Relaxed point defects in LaKN4Be4 (I4/mcm)

Each is one defect in a periodic cell, named by the atoms that it adds and removes. Nearby atoms may have rearranged, and its site needn't be the most stable one. Unless it was free, the lattice is the bulk crystal's, which may come from another functional.

One N vacancy (Be40K10La10N39, net moment 0.7 μB), relaxed in r2SCAN:
99
Lattice="8.3785 2.7928 -8.0702 -2.7928 8.3785 -8.0702 -2.7928 8.3785 8.0702" pbc="T T T"
N 3.732 10.242 -13.805
N 4.666 13.043 -13.786
N 6.52 7.443 -10.408
N 4.651 9.316 -10.407
N 1.862 10.236 -10.403
N 3.733 12.109 -10.387
Be 4.875 7.666 -10.264
Be 0.715 9.095 -10.265
Be 3.51 10.459 -10.26
Be 2.083 11.886 -10.269
Be 4.875 13.252 -10.239
Be 3.502 16.04 -10.223
K 5.58 5.573 -8.099
K 2.8 8.374 -8.069
K 0.05 11.148 -8.123
K 5.58 11.171 -8.061
K 2.786 13.952 -8.063
Be -2.113 10.385 -5.979
Be 6.295 3.503 -5.851
Be 3.515 4.877 -5.881
Be 2.081 6.303 -5.884
Be -0.718 7.665 -5.89
Be 4.882 7.667 -5.884
Be 0.719 9.093 -5.883
Be 3.513 10.455 -5.874
Be 2.067 11.866 -5.868
Be -0.712 13.248 -5.854
Be 4.867 13.252 -5.883
Be 0.694 14.657 -5.877
Be 3.497 16.04 -5.887
Be 2.073 17.472 -5.881
N 1.861 4.654 -5.752
N -1.866 6.522 -5.752
N 6.552 7.447 -5.758
N -0.932 9.338 -5.758
N 1.837 15.809 -5.751
N 4.657 3.732 -5.745
N 3.737 6.527 -5.742
N 0.93 7.447 -5.75
N 4.663 9.312 -5.743
N 1.868 10.222 -5.725
N 3.715 12.11 -5.746
N 0.889 12.986 -5.744
N -0.975 14.85 -5.741
La 2.79 2.799 -4.039
La -0.001 5.584 -4.044
La 5.596 5.598 -4.016
La -2.783 8.386 -4.018
La 2.803 8.375 -4.035
La 0.038 11.137 -3.96
La -2.823 14.002 -3.959
La 2.799 13.966 -4.025
La 0.003 16.762 -4.025
N 0.938 3.732 -2.379
N 3.732 4.652 -2.336
N 1.86 6.522 -2.334
N -0.935 7.442 -2.316
N 4.652 7.442 -2.311
N 0.936 9.313 -2.295
N -1.852 10.235 -2.302
N 3.732 10.235 -2.317
N -3.728 12.111 -2.302
N 1.858 12.102 -2.313
N -0.932 13.032 -2.325
N 4.648 13.031 -2.349
N 0.939 14.902 -2.328
N -1.859 15.823 -2.314
Be 0.715 2.086 -2.192
Be -0.709 3.51 -2.197
Be 2.079 4.873 -2.209
Be -2.079 6.298 -2.196
Be 3.506 6.299 -2.185
Be 0.717 7.662 -2.191
Be -0.716 9.084 -2.156
Be 4.872 9.092 -2.176
Be 2.091 10.449 -2.162
Be -2.076 11.887 -2.19
Be 3.51 11.884 -2.195
Be 0.716 13.254 -2.183
Be -0.708 14.681 -2.181
Be -3.512 16.056 -2.162
K -0.021 5.632 -0.053
K 2.787 8.368 0.003
K -0.004 11.181 0.016
K 5.563 11.164 -0.025
K -2.787 13.959 0.015
Be -0.782 3.471 2.092
Be -2.069 6.305 2.188
Be 0.7 7.651 2.2
Be -0.712 9.095 2.191
Be 2.081 10.454 2.188
Be -2.08 11.888 2.188
N -0.94 7.451 2.343
N 0.945 9.3 2.321
N -1.859 10.238 2.322
N -3.733 12.108 2.323
La -2.789 8.386 4.038
N -0.934 9.318 5.749
N -1.856 6.521 5.781
